Relaxed structures from a DFT study of an O vacancy near the interface of HfO2/SiO2 on Si(110)

They can include metastable forms and reference structures, such as a clean host or a free molecule. Learned potentials proposed many of the starting structures, and made any amorphous part.

A periodic cell (H4Hf34O129Si122, charge +2), relaxed in r2SCAN:
289
Lattice="10.8885 0 0 0 11.549 0 -0.6497 0.8591 35.8661" pbc="T T T"
Si 2.338 5.858 0.173
Si 7.945 6.022 0.207
Si 6.634 7.995 0.247
Si 6.695 3.965 0.284
Si 1.126 7.915 0.31
Si 2.476 9.873 0.253
Si 7.85 10.04 0.333
Si 6.449 0.374 0.531
Si 2.516 2.142 0.456
Si 8.043 2.061 0.492
Si 1.037 3.949 0.527
Si 1.165 0.234 0.554
Si 3.865 5.986 2.068
Si 5.293 4.093 2.227
Si 9.253 6.003 2.225
Si 5.235 7.935 2.178
Si 3.824 9.829 2.216
Si 10.647 7.936 2.256
Si 9.26 9.875 2.26
Si 5.114 0.234 2.397
Si 10.685 0.2 2.439
Si 9.36 2.129 2.4
Si 3.866 2.209 2.358
Si 10.617 4.085 2.427
Si 2.52 6.026 4.095
Si 6.56 0.226 4.241
Si 7.904 2.158 4.234
Si 6.58 4.109 4.195
Si 7.927 6.033 4.176
Si 1.114 7.927 4.18
Si 6.539 7.932 4.162
Si 2.489 9.834 4.184
Si 7.912 9.848 4.194
Si 1.172 0.228 4.298
Si 2.468 2.2 4.251
Si 1.133 4.132 4.285
Si 5.191 0.254 6.144
Si 9.289 2.184 6.144
Si 5.201 4.114 6.108
Si 3.837 6.034 6.079
Si 9.276 6.04 6.111
Si 5.2 7.947 6.107
Si 10.655 7.945 6.113
Si 3.848 9.868 6.122
Si 9.282 9.864 6.117
Si 10.641 0.247 6.162
Si 3.842 2.191 6.156
Si 10.64 4.123 6.192
Si 6.553 4.116 8.037
Si 2.486 6.037 8.04
Si 7.906 6.049 8.025
Si 1.135 7.968 8.024
Si 6.536 7.96 8.047
Si 7.901 9.878 8.035
Si 1.119 0.261 8.062
Si 6.555 0.268 8.054
Si 2.468 2.197 8.079
Si 7.92 2.198 8.061
Si 1.111 4.13 8.121
Si 2.483 9.892 8.057
Si 10.606 0.269 9.939
Si 9.285 6.101 9.925
Si 10.663 7.994 9.93
Si 9.266 9.889 9.949
Si 5.183 0.27 9.967
Si 3.806 2.195 10.019
Si 9.317 2.222 9.966
Si 5.188 4.105 9.961
Si 3.833 6.018 9.994
Si 5.155 7.968 9.972
Si 3.822 9.901 10.013
Si 10.632 4.174 10.056
Si 6.589 0.293 11.838
Si 6.69 4.153 11.773
Si 7.885 6.136 11.792
Si 1.187 7.94 11.811
Si 1.067 11.805 11.836
Si 2.352 2.228 11.908
Si 7.935 2.195 11.854
Si 6.457 8.025 11.922
Si 7.915 9.875 11.885
Si 2.514 6.04 11.968
Si 2.433 9.938 11.951
Si 1.035 4.16 12.055
Si 5.293 4.258 13.572
Si 5.171 0.522 13.663
Si 3.83 2.437 13.671
Si 9.163 6.004 13.72
Si -0.162 7.731 13.661
Si 9.362 9.618 13.747
Si 10.555 11.725 13.69
Si 9.225 2.038 13.796
Si 3.949 6.135 13.877
Si 5.06 8.264 13.872
Si 3.798 10.226 13.862
Si 10.44 4.069 13.964
H 5.926 0.559 14.938
H 8.287 6.176 14.917
O 0.746 7.528 15.076
O 8.516 9.041 15.067
O 0.471 0.527 15.153
O 3.266 2.84 15.209
O 5.576 4.101 15.247
O 5.934 8.743 15.194
O 8.509 1.625 15.267
O 3.377 5.544 15.35
O 3.261 10.621 15.425
O 0.191 4.227 15.519
Si 4.047 4.129 15.89
Si 7.217 9.297 15.971
O -0.007 9.737 16.2
O 7.37 10.896 16.299
Si 0.858 8.377 16.416
Si 8.204 0.694 16.517
Si 0.284 11.284 16.512
O 2.36 8.732 16.883
Si 2.909 10.258 16.945
Si -0.081 4.404 17.069
O 9.73 11.76 17.326
O 9.449 5.243 17.416
O 7.092 8.56 17.396
O 1.638 11.261 17.431
O 4.026 4.014 17.486
O 7.378 1.559 17.556
O 0.217 7.74 17.739
O -0.181 2.938 17.821
O 1.13 5.143 17.888
O 4.08 10.252 18.072
Si 8.663 5.856 18.667
O 7.08 6.014 18.667
Si 6.946 1.931 19.059
O 9.048 7.446 19.064
Si 0.54 2.66 19.23
Si -0.274 7.908 19.241
O 5.367 2.077 19.325
O 2.131 2.375 19.253
Hf 6.916 8.18 19.263
O 7.651 3.319 19.411
Hf 3.941 3.556 19.379
Si 1.318 5.403 19.479
Hf 9.537 11.182 19.533
O 4.673 8.037 19.629
Si 4.318 9.666 19.584
O 8.173 9.804 19.602
O 2.823 5.36 19.93
O 7.709 0.765 19.961
O -0.007 1.347 20.017
O 0.524 6.716 20.038
O -0.175 9.353 19.987
O 9.059 5.217 20.119
O 0.463 4.08 20.173
O 5.808 10.071 20.156
O 5.115 4.888 20.446
O 3.133 10.251 20.503
Hf 7.057 4.678 20.695
O 6.735 6.859 20.994
O 3.535 2.643 21.235
Hf 2.017 1.279 21.304
Hf 4.517 6.681 21.386
Hf 7.188 10.879 21.44
O 9.341 11.229 21.493
Hf 10.11 4.964 21.889
O 6.476 3.099 22.003
O 3.07 7.974 21.994
O 0.902 11.115 22.078
O 9.686 7.31 22.215
O 7.931 9.188 22.301
Hf 10.165 9.379 22.295
Hf 2.609 9.95 22.447
O 8.072 5.117 22.541
Hf 4.857 2.051 22.569
O 5.836 11.739 22.573
O 3.347 12.007 22.574
O 0.855 5.469 22.717
O 1.173 2.13 22.824
O 9.669 3.177 22.753
O 3.566 5.608 22.831
Hf 7.74 7.199 22.815
O 5.654 7.429 23.105
Hf 10.248 0.936 23.191
O 1.024 8.75 23.163
O 8.314 1.181 23.51
Hf 1.899 6.919 23.487
Hf 7.764 3.078 23.632
O 3.733 3.014 23.935
O 9.747 10.493 23.867
O 3.9 9.834 24.001
O 6.019 4.702 24.439
O 5.953 1.825 24.541
Hf 5.093 11.455 24.645
Hf 4.058 4.911 24.659
O 6.49 9.929 24.663
O 8.301 6.855 24.773
Hf 5.068 8.346 24.785
Hf 2.003 2.263 24.853
O 3.427 7.072 24.875
O 0.235 1.114 24.988
O 0.705 6.635 25.299
O 3.28 0.706 25.36
O 2.083 4.26 25.373
O 7.953 3.432 25.611
Hf 8.404 10.266 25.554
Hf 7.189 5.379 26.048
O 5.884 6.976 26.137
Hf 9.883 7.238 26.101
O 10.016 9.144 26.05
O 8.892 11.917 26.378
Hf 6.417 2.261 26.629
O 5.604 11.745 26.61
O 4.663 9.227 26.715
O 3.873 5.419 26.757
O 1.618 1.945 26.928
Hf 1.723 5.615 26.926
Hf -0.071 11.995 27.032
O 4.407 2.471 27.182
O 7.524 9.516 27.166
O 6.193 4.232 27.323
O 8.659 6.034 27.288
O 1.73 10.776 27.404
Hf 3.282 0.698 27.468
O 0.146 4.523 27.616
Hf 4.477 7.326 27.608
O 2.483 7.552 27.644
O -0.001 7.215 27.925
Hf 5.932 10.128 28.058
Hf 1.079 8.983 28.265
Hf 4.423 4.111 28.432
O -0.448 1.663 28.457
O 6.84 1.853 28.476
O 2.466 4.419 28.517
O 10.321 10.368 28.456
Hf 1.016 2.942 28.79
Hf 9.771 5.583 29.009
O 4.399 11.387 28.991
O 4.907 5.987 29.114
O 5.453 8.455 29.053
O 2.622 1.688 29.288
O 7.895 11.31 29.388
Si 9.33 10.577 29.737
O 8.222 4.598 29.755
Si 7.284 1.209 29.876
O 1.643 8.914 30.086
O 0.18 4.308 30.16
O 8.823 9.152 30.206
O 4.643 3.23 30.315
O 9.734 6.809 30.545
Hf 4.103 1.073 30.626
O 8.36 2.152 30.595
Hf 5.326 7.108 30.762
O 10.168 11.406 30.826
O 6.047 0.902 30.856
Si 8.141 3.69 31.088
O 7.194 7.343 31.208
Si 8.713 7.877 31.185
O 3.913 8.316 31.342
O 0.349 2.228 31.527
Si 2.32 8.4 31.496
Si 0.018 3.823 31.727
Si 5.142 3.947 31.741
O 4.757 5.489 31.785
O 6.744 3.807 31.873
O 1.729 6.94 31.87
Si -0.342 0.823 32.059
O 9.356 4.035 32.121
O 3.254 11.659 32.092
O 1.06 4.572 32.696
O 9.076 8.403 32.664
O 1.946 9.409 32.686
O 4.367 2.963 32.793
O 9.211 1.112 32.907
O 0.774 11.681 32.971
Si 2.202 10.949 33.111
Si 1.221 6.136 33.177
O -0.261 6.577 33.614
Si 9.553 7.701 34.029
Si 4.284 3 34.439
Si 8.92 1.149 34.494
O 2.204 6.398 34.453
O 2.644 10.95 34.672
O 8.327 6.967 34.783
O 8.108 2.494 34.907
O 2.739 3.045 34.902
O 5.059 4.365 34.878
O 10.248 8.833 34.947
H 5.066 8.854 34.931
O 8.137 11.331 34.892
O 4.964 1.643 35.005
O -0.521 1.244 35.166
H -0.559 4.643 35.253

A periodic cell (H4Hf34O129Si122, charge +2), relaxed in r2SCAN:
289
Lattice="10.8885 0 0 0 11.549 0 -0.6497 0.8591 35.8661" pbc="T T T"
Si 2.389 5.86 0.134
Si 6.69 7.996 0.241
Si 2.54 9.879 0.218
Si 6.742 3.98 0.329
Si 8.011 6.016 0.251
Si 1.161 7.929 0.289
Si 7.89 10.053 0.328
Si 2.573 2.156 0.446
Si 1.217 0.244 0.547
Si 6.478 0.401 0.513
Si 8.096 2.065 0.495
Si 1.078 3.96 0.515
Si 3.905 5.992 2.062
Si 5.291 7.931 2.166
Si 3.862 9.834 2.211
Si 5.344 4.094 2.263
Si 9.316 6.013 2.26
Si 10.718 7.937 2.267
Si 9.315 9.883 2.262
Si 5.165 0.232 2.395
Si 9.421 2.128 2.406
Si 3.91 2.216 2.363
Si 10.686 4.079 2.434
Si 10.762 0.192 2.452
Si 2.584 6.02 4.101
Si 6.596 7.939 4.149
Si 6.617 0.229 4.24
Si 7.974 2.15 4.249
Si 6.641 4.112 4.221
Si 7.993 6.028 4.201
Si 1.17 7.931 4.2
Si 2.554 9.826 4.193
Si 7.981 9.845 4.205
Si 1.227 0.229 4.321
Si 2.533 2.189 4.263
Si 1.193 4.132 4.298
Si 5.275 4.103 6.136
Si 3.897 6.03 6.09
Si 9.338 6.041 6.137
Si 5.268 7.934 6.092
Si 10.723 7.939 6.142
Si 3.911 9.87 6.133
Si 9.339 9.864 6.147
Si 5.266 0.242 6.154
Si 10.709 0.236 6.189
Si 3.911 2.188 6.166
Si 9.348 2.181 6.179
Si 10.71 4.11 6.21
Si 6.593 7.955 8.027
Si 1.194 0.261 8.085
Si 6.614 0.262 8.08
Si 2.553 2.184 8.087
Si 7.992 2.177 8.113
Si 1.185 4.118 8.139
Si 6.618 4.111 8.069
Si 2.561 6.023 8.064
Si 7.978 6.033 8.052
Si 1.204 7.97 8.056
Si 2.564 9.879 8.079
Si 7.969 9.863 8.076
Si 9.396 6.075 9.926
Si 5.23 7.951 9.949
Si 5.249 0.264 9.991
Si 3.869 2.205 10.044
Si 9.379 2.193 10.04
Si 5.283 4.098 10.01
Si 3.885 6.011 10.035
Si -0.143 7.981 9.976
Si 9.329 9.889 10.007
Si 10.696 11.781 9.964
Si -0.174 4.126 10.076
Si 3.882 9.902 10.053
Si 6.828 4.138 11.801
Si 8.094 6.09 11.835
Si 6.683 7.968 11.771
Si 6.634 0.306 11.879
Si 2.347 2.219 11.87
Si 1.225 7.95 11.889
Si 1.087 11.8 11.899
Si 8.061 2.143 11.987
Si 2.524 5.994 12.004
Si 2.521 9.901 12.016
Si 8.023 9.904 11.979
Si 1.002 4.139 12.131
Si 5.361 4.162 13.534
Si 3.804 2.425 13.619
Si 5.142 0.509 13.65
Si 5.387 8.048 13.68
Si 4.025 6.087 13.828
Si 9.286 6.104 13.843
Si -0.063 7.896 13.812
Si 4.099 9.992 13.801
Si 9.472 9.786 13.899
Si -0.178 11.842 13.872
Si 9.133 2.009 14.117
Si 10.431 4.071 14.132
H 5.802 0.847 14.917
H 8.3 6.274 14.946
O 6.408 8.371 14.904
O 0.969 0.616 15.025
O 3.281 2.863 15.138
O 5.629 4.047 15.187
O 0.878 8.018 15.168
O 3.496 5.541 15.308
O 8.788 9.324 15.327
O 8.186 1.561 15.4
O 3.945 9.733 15.413
O 0.318 4.309 15.572
Si 4.112 4.101 15.874
Si 7.282 9.248 15.949
O 6.876 10.82 16.042
Si 7.621 0.609 16.631
Si 0.931 8.716 16.631
O 0.391 10.248 16.607
Si 1.164 11.692 16.577
Si 3.474 9.979 16.932
O 2.733 11.417 16.901
Si -0.074 4.336 17.145
O 2.44 8.754 17.199
O 7.151 8.486 17.334
O 4.082 3.958 17.443
O 9.416 5.133 17.371
O 6.516 1.397 17.526
O 8.834 11.679 17.589
O -0.293 2.823 17.659
O 0.011 7.924 17.658
O 1.07 5.077 18.003
O 4.562 9.965 18.121
Si 0.641 1.641 18.255
O 7.062 5.814 18.59
Si 8.647 5.643 18.683
O 2.009 2.202 18.961
Si 6.525 1.76 19.122
O 8.997 7.239 19.065
Hf 6.869 7.859 19.175
Si 10.492 7.904 19.213
O 7.341 3.112 19.349
Hf 3.67 3.665 19.362
Hf 9.13 11.06 19.465
O -0.046 0.877 19.557
Si 1.233 5.409 19.608
O 4.794 7.876 19.632
Si 4.257 9.457 19.662
O 5.022 2.016 19.757
O 2.814 5.493 19.846
O 7.734 9.554 19.847
O 7.269 0.542 19.938
O 10.392 9.354 19.925
O 0.554 6.847 19.97
O 9.002 4.931 20.092
O 2.754 9.771 20.11
O 0.555 4.21 20.452
O 5.034 4.746 20.488
Hf 7.005 4.497 20.739
O 5.252 10.072 20.772
Hf 1.609 1.429 21.049
O 6.729 6.671 20.985
O 2.995 2.921 21.13
Hf 4.503 6.607 21.418
O 9.063 11.244 21.482
Hf 6.932 10.731 21.613
O 3.177 11.999 21.772
Hf 10.104 4.588 21.921
Hf 4.584 2.064 21.993
O 3.099 7.927 21.994
O 0.731 11.159 21.972
O 6.393 3.015 22.056
O 9.56 7.399 22.057
Hf 2.501 9.962 22.127
Hf 10.013 9.382 22.202
O 8.088 4.977 22.529
O 7.812 9.166 22.569
O 5.663 11.971 22.618
O 9.448 2.813 22.68
O 1.019 2.122 22.811
O 3.42 5.535 22.78
Hf 7.757 7.085 22.798
O 0.547 5.496 22.947
O 0.959 8.737 22.92
O 5.622 7.361 23.076
Hf 10.155 0.825 23.222
Hf 1.791 6.936 23.434
O 3.76 2.855 23.72
Hf 7.586 2.854 23.744
O 3.794 9.98 23.743
O 8.232 0.904 23.856
O 9.797 10.435 23.863
O 5.989 4.646 24.433
Hf 4.024 4.801 24.528
Hf 4.894 8.451 24.604
O 6.303 10.083 24.602
Hf 4.979 11.632 24.57
Hf 1.909 2.261 24.728
O 8.349 6.717 24.739
O 6.06 1.833 24.784
O 3.342 7.082 24.813
O 0.192 1.101 24.997
O 3.136 0.734 25.242
O 2.082 4.246 25.256
O 0.684 6.776 25.336
Hf 8.291 10.508 25.391
O 7.97 3.48 25.633
Hf 7.165 5.414 25.996
O 5.872 7.046 25.98
O 9.753 9.213 26.007
Hf 9.807 7.328 26.11
O 8.869 12.006 26.47
O 3.895 5.386 26.636
O 4.525 9.205 26.578
O 5.279 11.775 26.627
Hf 6.456 2.312 26.73
Hf 1.75 5.651 26.786
O 1.597 2.016 26.867
O 7.383 9.785 27.049
Hf -0.109 12.035 27.04
O 4.406 2.536 27.162
O 8.588 6.118 27.316
Hf 3.258 0.764 27.39
O 6.238 4.249 27.384
Hf 4.466 7.308 27.443
O 1.743 10.809 27.361
O 0.141 4.638 27.551
O 2.454 7.524 27.589
Hf 5.743 10.172 27.901
O -0.112 7.382 27.975
Hf 1.128 9.018 28.246
Hf 4.398 4.151 28.394
O 6.804 1.632 28.523
O -0.426 1.721 28.482
O 2.459 4.533 28.458
O -0.497 10.429 28.466
Hf 1.039 3.018 28.674
O 5.355 8.475 28.928
Hf 9.777 5.649 28.957
O 4.906 6.028 29.016
O 4.301 11.404 29
O 2.639 1.809 29.241
O 8.03 11.273 29.638
O 8.257 4.601 29.716
Si 9.493 10.608 29.811
Si 7.305 1.139 29.963
O 0.2 4.309 30.121
O 1.74 8.966 30.066
O 4.684 3.266 30.297
O 9.178 9.133 30.289
Hf 4.107 1.111 30.559
O 8.345 2.167 30.628
O 9.757 6.71 30.644
Hf 5.355 7.194 30.615
O 6.03 0.891 30.92
O -0.495 11.433 30.872
O 7.223 7.485 31.045
Si 8.171 3.722 31.058
Si 8.781 7.865 31.175
O 3.994 8.378 31.374
Si 2.401 8.475 31.474
O 0.429 2.281 31.638
Si 0.05 3.868 31.686
Si 5.19 4.028 31.684
O 4.815 5.572 31.699
O 6.786 3.88 31.873
O 1.79 7.025 31.881
Si -0.234 0.867 32.105
O 9.39 4.057 32.105
O 3.268 11.771 32.105
O 1.091 4.638 32.663
O 9.003 8.331 32.72
O 1.998 9.482 32.672
O 4.418 3.097 32.803
O 9.272 1.105 32.917
Si 1.287 6.181 33.143
Si 2.263 11.011 33.109
O 0.828 11.749 33.119
O -0.164 6.628 33.684
Si 9.582 7.687 34.05
Si 4.337 3.069 34.416
O 2.279 6.399 34.448
Si 8.946 1.168 34.478
O 2.746 10.952 34.685
O 8.123 2.51 34.902
O 2.795 3.087 34.915
O 5.095 4.416 34.947
O 8.42 6.902 34.871
H 5.129 8.827 34.925
O 8.159 11.352 34.898
O 5.009 1.704 35.005
O 10.234 8.849 34.986
O -0.542 1.279 35.246
H -0.533 4.617 35.262

A periodic cell (H4Hf34O129Si122, charge +1, net moment 1 μB), relaxed in r2SCAN:
289
Lattice="10.8885 0 0 0 11.549 0 -0.6497 0.8591 35.8661" pbc="T T T"
Si 2.335 5.876 0.171
Si 7.948 6.039 0.22
Si 2.479 9.894 0.248
Si 6.693 3.988 0.303
Si 1.125 7.936 0.312
Si 6.631 8.009 0.252
Si 7.838 10.061 0.335
Si 6.437 0.398 0.53
Si 8.036 2.078 0.497
Si 2.513 2.161 0.455
Si 1.033 3.968 0.526
Si 1.162 0.252 0.556
Si 3.857 6 2.073
Si 5.287 4.108 2.24
Si 9.254 6.017 2.235
Si 5.23 7.947 2.181
Si 3.817 9.842 2.219
Si 10.647 7.95 2.262
Si 9.256 9.888 2.26
Si 5.107 0.248 2.399
Si 10.687 0.21 2.446
Si 9.36 2.139 2.401
Si 3.86 2.222 2.361
Si 10.615 4.096 2.429
Si 2.516 6.034 4.099
Si 6.556 0.235 4.24
Si 7.901 2.166 4.233
Si 6.577 4.118 4.203
Si 7.924 6.042 4.181
Si 1.111 7.936 4.186
Si 6.535 7.94 4.164
Si 2.487 9.841 4.188
Si 7.909 9.856 4.195
Si 1.169 0.234 4.305
Si 2.464 2.208 4.255
Si 1.129 4.139 4.288
Si 5.189 0.258 6.145
Si 9.285 2.187 6.145
Si 5.198 4.117 6.115
Si 3.833 6.037 6.083
Si 9.271 6.043 6.115
Si 10.651 7.949 6.117
Si 5.197 7.951 6.11
Si 3.845 9.871 6.124
Si 9.276 9.868 6.119
Si 10.636 0.25 6.166
Si 3.838 2.194 6.159
Si 10.636 4.126 6.194
Si 6.549 4.114 8.042
Si 2.482 6.036 8.045
Si 7.902 6.047 8.028
Si 1.131 7.967 8.026
Si 7.897 9.877 8.037
Si 1.115 0.259 8.065
Si 6.55 0.268 8.057
Si 2.463 2.196 8.082
Si 7.917 2.197 8.062
Si 1.107 4.129 8.122
Si 6.532 7.958 8.05
Si 2.479 9.891 8.056
Si 10.603 0.265 9.941
Si 9.28 6.094 9.927
Si 10.658 7.988 9.931
Si 9.262 9.884 9.95
Si 5.178 0.265 9.968
Si 3.8 2.19 10.022
Si 9.313 2.216 9.966
Si 5.182 4.099 9.965
Si 3.827 6.012 10
Si 5.151 7.962 9.974
Si 3.818 9.895 10.01
Si 10.629 4.168 10.058
Si 6.582 0.286 11.839
Si 6.683 4.141 11.776
Si 7.874 6.126 11.788
Si 1.18 7.927 11.81
Si 1.068 11.795 11.834
Si 2.35 2.219 11.913
Si 7.932 2.185 11.853
Si 6.453 8.016 11.922
Si 2.428 9.925 11.942
Si 7.91 9.868 11.883
Si 2.511 6.029 11.977
Si 1.028 4.15 12.058
Si 5.29 4.242 13.578
Si 5.163 0.503 13.665
Si 3.827 2.423 13.679
Si 9.148 5.989 13.714
Si -0.18 7.715 13.653
Si 9.356 9.61 13.744
Si 10.56 11.713 13.687
Si 9.224 2.02 13.793
Si 3.948 6.118 13.889
Si 5.059 8.249 13.876
Si 3.791 10.203 13.851
Si 10.43 4.058 13.966
H 5.918 0.526 14.938
H 8.275 6.166 14.912
O 8.501 9.034 15.049
O 0.474 0.514 15.145
O 0.719 7.493 15.065
O 8.501 1.579 15.243
O 3.265 2.828 15.21
O 5.575 4.081 15.246
O 5.927 8.745 15.191
O 3.382 5.524 15.357
O 3.237 10.585 15.4
O 0.189 4.228 15.506
Si 4.051 4.109 15.914
Si 7.216 9.275 15.984
O -0.009 9.719 16.155
O 7.363 10.873 16.312
Si 0.83 8.349 16.406
Si 8.204 0.672 16.518
Si 0.281 11.259 16.502
O 2.34 8.684 16.852
Si 2.902 10.205 16.926
Si -0.069 4.382 17.066
O 9.729 11.736 17.306
O 9.452 5.191 17.432
O 7.111 8.501 17.38
O 1.639 11.215 17.413
O 7.376 1.574 17.521
O 4.035 3.986 17.499
O 0.171 7.732 17.722
O -0.145 2.901 17.782
O 1.141 5.129 17.869
O 4.101 10.167 18.014
Si 8.664 5.785 18.697
O 7.088 5.973 18.652
Si 6.942 1.896 19.043
O 9.056 7.374 19.094
O 2.154 2.328 19.218
Si 0.567 2.614 19.197
Si -0.277 7.868 19.247
O 5.363 2.022 19.308
Hf 6.931 8.098 19.257
O 7.636 3.281 19.417
Hf 3.96 3.512 19.415
Si 1.337 5.367 19.466
Si 4.316 9.556 19.528
Hf 9.537 11.144 19.542
O 4.702 7.935 19.58
O 8.184 9.744 19.569
O 7.703 0.702 19.895
O 2.84 5.314 19.916
O -0.002 1.307 19.971
O 0.556 6.688 20.015
O -0.172 9.318 19.979
O 0.483 4.033 20.143
O 9.067 5.141 20.141
O 5.793 9.986 20.113
O 3.095 10.099 20.406
O 5.137 4.83 20.482
Hf 7.072 4.596 20.768
O 6.764 6.788 21.004
Hf 2.023 1.268 21.29
O 3.511 2.637 21.252
Hf 4.54 6.638 21.41
Hf 7.164 10.802 21.388
O 9.301 11.216 21.488
Hf 10.117 4.831 21.908
O 6.539 3.05 22.046
O 3.07 7.91 21.967
O 0.882 11.084 22.044
O 9.693 7.307 22.198
O 7.926 9.15 22.284
Hf 10.161 9.347 22.278
Hf 2.595 9.9 22.368
O 3.362 11.901 22.422
O 5.91 11.739 22.521
Hf 4.858 2.004 22.617
O 8.135 5.074 22.589
O 9.653 3.026 22.696
O 1.202 2.099 22.844
O 0.819 5.419 22.761
O 3.562 5.573 22.826
Hf 7.771 7.16 22.82
O 5.664 7.421 23.093
O 1.027 8.71 23.12
Hf 10.277 0.892 23.207
Hf 1.898 6.891 23.488
O 8.386 1.08 23.737
Hf 7.755 2.962 23.715
O 3.859 9.803 23.948
O 9.783 10.446 23.856
O 3.739 3.022 23.983
O 6.031 4.724 24.461
O 6.082 1.866 24.589
O 6.48 9.971 24.615
Hf 4.968 11.518 24.551
Hf 4.075 4.924 24.667
O 8.316 6.857 24.783
Hf 5.098 8.407 24.758
Hf 1.974 2.32 24.851
O 3.429 7.072 24.859
O 0.235 1.114 25.007
O 3.19 0.734 25.324
O 0.686 6.707 25.315
O 2.061 4.328 25.36
Hf 8.368 10.404 25.485
O 7.995 3.486 25.657
Hf 7.206 5.4 26.053
O 5.893 7.008 26.121
Hf 9.86 7.324 26.118
O 9.939 9.226 26.061
O 8.883 11.99 26.442
Hf 6.408 2.286 26.642
O 5.443 11.791 26.603
O 4.629 9.234 26.688
O 3.877 5.441 26.758
O 1.611 2.002 26.928
Hf 1.723 5.672 26.906
O 7.485 9.647 27.115
Hf -0.084 12.03 27.052
O 4.389 2.534 27.158
O 6.204 4.25 27.346
O 8.646 6.11 27.32
Hf 3.296 0.742 27.432
O 1.744 10.815 27.408
O 0.144 4.584 27.614
Hf 4.485 7.346 27.577
O 2.485 7.586 27.639
O -0.014 7.29 27.947
Hf 5.873 10.179 27.991
Hf 1.108 9.03 28.273
Hf 4.414 4.149 28.428
O -0.43 1.699 28.493
O 6.807 1.799 28.485
O 2.462 4.494 28.526
O 10.353 10.412 28.479
Hf 1.033 2.991 28.759
Hf 9.78 5.63 29.002
O 5.44 8.494 29.029
O 4.371 11.416 29.002
O 4.921 6.022 29.102
O 2.641 1.757 29.278
O 7.938 11.329 29.466
O 8.231 4.636 29.755
Si 9.374 10.609 29.767
Si 7.284 1.215 29.9
O 1.679 8.957 30.097
O 0.18 4.321 30.163
O 8.914 9.162 30.222
O 4.657 3.266 30.319
Hf 4.102 1.105 30.608
O 8.348 2.188 30.601
O 9.757 6.804 30.592
Hf 5.342 7.163 30.725
O 6.041 0.926 30.882
O 10.228 11.423 30.862
Si 8.145 3.729 31.085
O 7.209 7.391 31.184
Si 8.738 7.893 31.189
O 3.941 8.357 31.372
Si 2.347 8.445 31.504
O 0.364 2.259 31.59
Si 0.019 3.853 31.727
Si 5.152 3.998 31.732
O 4.774 5.542 31.77
O 6.753 3.853 31.884
O 1.746 6.988 31.886
Si -0.321 0.851 32.091
O 9.359 4.063 32.128
O 3.244 11.719 32.102
O 1.06 4.614 32.697
O 9.061 8.417 32.685
O 1.96 9.452 32.697
O 4.373 3.032 32.803
O 9.21 1.124 32.917
O 0.777 11.716 33.038
Si 2.213 10.99 33.121
Si 1.232 6.171 33.176
O -0.242 6.616 33.644
Si 9.552 7.722 34.042
Si 4.283 3.043 34.437
Si 8.904 1.17 34.495
O 2.215 6.416 34.463
O 2.67 10.972 34.687
O 8.337 6.973 34.805
O 8.085 2.513 34.906
O 2.737 3.075 34.908
O 5.048 4.404 34.908
H 5.064 8.861 34.937
O 8.121 11.351 34.897
O 4.96 1.682 35.008
O 10.229 8.861 34.969
O -0.553 1.274 35.199
H -0.567 4.656 35.257
